Relaxed structures: Mg2C

Films of Mg2C with (111) faces were cut to different thicknesses. Each has the bulk's composition, and bare surfaces. The in-plane lattice was held at the bulk's, and all atoms relaxed.

Mg2C (Fm-3m), relaxed in BEEF-vdW (VASP):
{"group": "Fm-3m", "cell": {"a": 5.462}, "sites": [["C", "4a", 0, 0, 0], ["Mg", "8c", 0.25, 0.25, 0.25]]}

Mg2C (Fm-3m), relaxed in LDA (CP2K):
{"group": "Fm-3m", "cell": {"a": 5.394}, "sites": [["C", "4a", 0, 0, 0], ["Mg", "8c", 0.25, 0.25, 0.25]]}

The (111) surface of Mg2C (Fm-3m), 9.4 Å film, relaxed in HSE06 (our DFT code):
9
Lattice="3.8285 0 0 -1.9143 3.3156 0 0 0 20.8287" pbc="T T F"
Mg 0 0 6.501
C 0 2.21 7.281
Mg 1.914 1.105 8.048
Mg 0 2.21 9.635
C 1.914 1.105 10.414
Mg 0 0 11.194
Mg 1.914 1.105 12.78
C 0 0 13.547
Mg 0 2.21 14.327

The (111) surface of Mg2C (Fm-3m), 9.4 Å film, relaxed in PBEsol (our DFT code):
9
Lattice="3.8351 0 0 -1.9176 3.3213 0 0 0 20.8287" pbc="T T F"
Mg 0 0 6.488
C 0 2.214 7.28
Mg 1.918 1.107 8.044
Mg 0 2.214 9.633
C 1.918 1.107 10.414
Mg 0 0 11.196
Mg 1.918 1.107 12.784
C 0 0 13.549
Mg 0 2.214 14.341

The (111) surface of Mg2C (Fm-3m), 9.4 Å film, relaxed in r2SCAN (our DFT code):
9
Lattice="3.8342 0 0 -1.9171 3.3205 0 0 0 20.8287" pbc="T T F"
Mg 0 0 6.49
C 0 2.214 7.287
Mg 1.917 1.107 8.043
Mg 0 2.214 9.634
C 1.917 1.107 10.414
Mg 0 0 11.195
Mg 1.917 1.107 12.786
C 0 0 13.542
Mg 0 2.214 14.339

The (111) surface of Mg2C (Fm-3m), 9.4 Å film, relaxed in BEEF-vdW (VASP):
9
Lattice="3.862 0 0 -1.931 3.3446 0 0 0 20.8287" pbc="T T F"
Mg 0 0 6.456
C 0 2.23 7.254
Mg 1.931 1.115 8.025
Mg 0 2.23 9.627
C 1.931 1.115 10.414
Mg 0 0 11.202
Mg 1.931 1.115 12.804
C 0 0 13.575
Mg 0 2.23 14.373

The (111) surface of Mg2C (Fm-3m), 9.4 Å film, relaxed in LDA (CP2K):
9
Lattice="3.8141 0 0 -1.907 3.3031 0 0 0 20.8287" pbc="T T F"
Mg 0 0 6.475
C 0 2.202 7.299
Mg 1.907 1.101 8.044
Mg 0 2.202 9.641
C 1.907 1.101 10.414
Mg 0 0 11.188
Mg 1.907 1.101 12.784
C 0 0 13.529
Mg 0 2.202 14.354

The (111) surface of Mg2C (Fm-3m), 12.5 Å film, relaxed in HSE06 (our DFT code):
12
Lattice="3.8285 0 0 -1.9143 3.3156 0 0 0 23.9602" pbc="T T F"
Mg 0 0 6.504
C 0 2.21 7.285
Mg 1.914 1.105 8.051
Mg 0 2.21 9.637
C 1.914 1.105 10.417
Mg 0 0 11.197
Mg 1.914 1.105 12.763
C 0 0 13.543
Mg 0 2.21 14.323
Mg 0 0 15.91
C 0 2.21 16.676
Mg 1.914 1.105 17.457

The (111) surface of Mg2C (Fm-3m), 12.5 Å film, relaxed in PBEsol (our DFT code):
12
Lattice="3.8351 0 0 -1.9176 3.3213 0 0 0 23.9602" pbc="T T F"
Mg 0 0 6.487
C 0 2.214 7.281
Mg 1.918 1.107 8.044
Mg 0 2.214 9.632
C 1.918 1.107 10.414
Mg 0 0 11.196
Mg 1.918 1.107 12.764
C 0 0 13.546
Mg 0 2.214 14.328
Mg 0 0 15.916
C 0 2.214 16.679
Mg 1.918 1.107 17.473

The (111) surface of Mg2C (Fm-3m), 12.5 Å film, relaxed in r2SCAN (our DFT code):
12
Lattice="3.8342 0 0 -1.9171 3.3205 0 0 0 23.9602" pbc="T T F"
Mg 0 0 6.489
C 0 2.214 7.288
Mg 1.917 1.107 8.043
Mg 0 2.214 9.633
C 1.917 1.107 10.415
Mg 0 0 11.196
Mg 1.917 1.107 12.764
C 0 0 13.546
Mg 0 2.214 14.327
Mg 0 0 15.918
C 0 2.214 16.673
Mg 1.917 1.107 17.471

The (111) surface of Mg2C (Fm-3m), 12.5 Å film, relaxed in BEEF-vdW (VASP):
12
Lattice="3.862 0 0 -1.931 3.3446 0 0 0 23.9602" pbc="T T F"
Mg 0 0 6.443
C 0 2.23 7.243
Mg 1.931 1.115 8.011
Mg 0 2.23 9.614
C 1.931 1.115 10.403
Mg 0 0 11.19
Mg 1.931 1.115 12.771
C 0 0 13.557
Mg 0 2.23 14.346
Mg 0 0 15.949
C 0 2.23 16.718
Mg 1.931 1.115 17.517

The (111) surface of Mg2C (Fm-3m), 12.5 Å film, relaxed in LDA (CP2K):
12
Lattice="3.8141 0 0 -1.907 3.3031 0 0 0 23.9602" pbc="T T F"
Mg 0 0 6.45
C 0 2.202 7.286
Mg 1.907 1.101 8.031
Mg 0 2.202 9.632
C 1.907 1.101 10.414
Mg 0 0 11.193
Mg 1.907 1.101 12.768
C 0 0 13.547
Mg 0 2.202 14.329
Mg 0 0 15.93
C 0 2.202 16.674
Mg 1.907 1.101 17.511

The (111) surface of Mg2C (Fm-3m), 15.7 Å film, relaxed in HSE06 (our DFT code):
15
Lattice="3.8285 0 0 -1.9143 3.3156 0 0 0 27.0917" pbc="T T F"
Mg 0 0 6.506
C 0 2.21 7.287
Mg 1.914 1.105 8.053
Mg 0 2.21 9.64
C 1.914 1.105 10.42
Mg 0 0 11.2
Mg 1.914 1.105 12.765
C 0 0 13.546
Mg 0 2.21 14.327
Mg 0 0 15.892
C 0 2.21 16.672
Mg 1.914 1.105 17.452
Mg 0 2.21 19.038
C 1.914 1.105 19.804
Mg 0 0 20.586

The (111) surface of Mg2C (Fm-3m), 15.7 Å film, relaxed in PBEsol (our DFT code):
15
Lattice="3.8351 0 0 -1.9176 3.3213 0 0 0 27.0917" pbc="T T F"
Mg 0 0 6.487
C 0 2.214 7.281
Mg 1.918 1.107 8.044
Mg 0 2.214 9.632
C 1.918 1.107 10.415
Mg 0 0 11.196
Mg 1.918 1.107 12.763
C 0 0 13.546
Mg 0 2.214 14.329
Mg 0 0 15.896
C 0 2.214 16.677
Mg 1.918 1.107 17.46
Mg 0 2.214 19.048
C 1.918 1.107 19.811
Mg 0 0 20.605

The (111) surface of Mg2C (Fm-3m), 15.7 Å film, relaxed in r2SCAN (our DFT code):
15
Lattice="3.8342 0 0 -1.9171 3.3205 0 0 0 27.0917" pbc="T T F"
Mg 0 0 6.49
C 0 2.214 7.288
Mg 1.917 1.107 8.043
Mg 0 2.214 9.634
C 1.917 1.107 10.415
Mg 0 0 11.196
Mg 1.917 1.107 12.763
C 0 0 13.546
Mg 0 2.214 14.328
Mg 0 0 15.895
C 0 2.214 16.676
Mg 1.917 1.107 17.458
Mg 0 2.214 19.049
C 1.917 1.107 19.804
Mg 0 0 20.602

The (111) surface of Mg2C (Fm-3m), 15.7 Å film, relaxed in BEEF-vdW (VASP):
15
Lattice="3.862 0 0 -1.931 3.3446 0 0 0 27.0917" pbc="T T F"
Mg 0 0 6.428
C 0 2.23 7.229
Mg 1.931 1.115 7.998
Mg 0 2.23 9.601
C 1.931 1.115 10.391
Mg 0 0 11.177
Mg 1.931 1.115 12.757
C 0 0 13.546
Mg 0 2.23 14.335
Mg 0 0 15.915
C 0 2.23 16.701
Mg 1.931 1.115 17.491
Mg 0 2.23 19.094
C 1.931 1.115 19.863
Mg 0 0 20.664

The (111) surface of Mg2C (Fm-3m), 15.7 Å film, relaxed in LDA (CP2K):
15
Lattice="3.8141 0 0 -1.907 3.3031 0 0 0 27.0917" pbc="T T F"
Mg 0 0 6.489
C 0 2.202 7.318
Mg 1.907 1.101 8.058
Mg 0 2.202 9.661
C 1.907 1.101 10.435
Mg 0 0 11.212
Mg 1.907 1.101 12.766
C 0 0 13.546
Mg 0 2.202 14.326
Mg 0 0 15.879
C 0 2.202 16.657
Mg 1.907 1.101 17.431
Mg 0 2.202 19.034
C 1.907 1.101 19.774
Mg 0 0 20.603

The (111) surface of Mg2C (Fm-3m), 18.8 Å film, relaxed in HSE06 (our DFT code):
18
Lattice="3.8285 0 0 -1.9143 3.3156 0 0 0 30.2232" pbc="T T F"
Mg 0 0 6.509
C 0 2.21 7.29
Mg 1.914 1.105 8.056
Mg 0 2.21 9.642
C 1.914 1.105 10.423
Mg 0 0 11.203
Mg 1.914 1.105 12.767
C 0 0 13.549
Mg 0 2.21 14.33
Mg 0 0 15.893
C 0 2.21 16.674
Mg 1.914 1.105 17.456
Mg 0 2.21 19.02
C 1.914 1.105 19.801
Mg 0 0 20.581
Mg 1.914 1.105 22.167
C 0 0 22.933
Mg 0 2.21 23.714

The (111) surface of Mg2C (Fm-3m), 18.8 Å film, relaxed in PBEsol (our DFT code):
18
Lattice="3.8351 0 0 -1.9176 3.3213 0 0 0 30.2232" pbc="T T F"
Mg 0 0 6.487
C 0 2.214 7.281
Mg 1.918 1.107 8.044
Mg 0 2.214 9.632
C 1.918 1.107 10.415
Mg 0 0 11.196
Mg 1.918 1.107 12.763
C 0 0 13.546
Mg 0 2.214 14.328
Mg 0 0 15.895
C 0 2.214 16.677
Mg 1.918 1.107 17.46
Mg 0 2.214 19.028
C 1.918 1.107 19.808
Mg 0 0 20.591
Mg 1.918 1.107 22.18
C 0 0 22.942
Mg 0 2.214 23.736

The (111) surface of Mg2C (Fm-3m), 18.8 Å film, relaxed in r2SCAN (our DFT code):
18
Lattice="3.8342 0 0 -1.9171 3.3205 0 0 0 30.2232" pbc="T T F"
Mg 0 0 6.49
C 0 2.214 7.289
Mg 1.917 1.107 8.043
Mg 0 2.214 9.634
C 1.917 1.107 10.416
Mg 0 0 11.197
Mg 1.917 1.107 12.764
C 0 0 13.547
Mg 0 2.214 14.329
Mg 0 0 15.894
C 0 2.214 16.676
Mg 1.917 1.107 17.46
Mg 0 2.214 19.026
C 1.917 1.107 19.807
Mg 0 0 20.589
Mg 1.917 1.107 22.18
C 0 0 22.934
Mg 0 2.214 23.733

The (111) surface of Mg2C (Fm-3m), 18.8 Å film, relaxed in BEEF-vdW (VASP):
18
Lattice="3.862 0 0 -1.931 3.3446 0 0 0 30.2232" pbc="T T F"
Mg 0 0 6.417
C 0 2.23 7.218
Mg 1.931 1.115 7.986
Mg 0 2.23 9.589
C 1.931 1.115 10.379
Mg 0 0 11.165
Mg 1.931 1.115 12.745
C 0 0 13.535
Mg 0 2.23 14.323
Mg 0 0 15.9
C 0 2.23 16.688
Mg 1.931 1.115 17.478
Mg 0 2.23 19.058
C 1.931 1.115 19.844
Mg 0 0 20.634
Mg 1.931 1.115 22.237
C 0 0 23.006
Mg 0 2.23 23.806

The (111) surface of Mg2C (Fm-3m), 18.8 Å film, relaxed in LDA (CP2K):
18
Lattice="3.8141 0 0 -1.907 3.3031 0 0 0 30.2232" pbc="T T F"
Mg 0 0 6.499
C 0 2.202 7.33
Mg 1.907 1.101 8.075
Mg 0 2.202 9.669
C 1.907 1.101 10.445
Mg 0 0 11.22
Mg 1.907 1.101 12.774
C 0 0 13.555
Mg 0 2.202 14.328
Mg 0 0 15.895
C 0 2.202 16.668
Mg 1.907 1.101 17.449
Mg 0 2.202 19.003
C 1.907 1.101 19.778
Mg 0 0 20.554
Mg 1.907 1.101 22.148
C 0 0 22.893
Mg 0 2.202 23.724
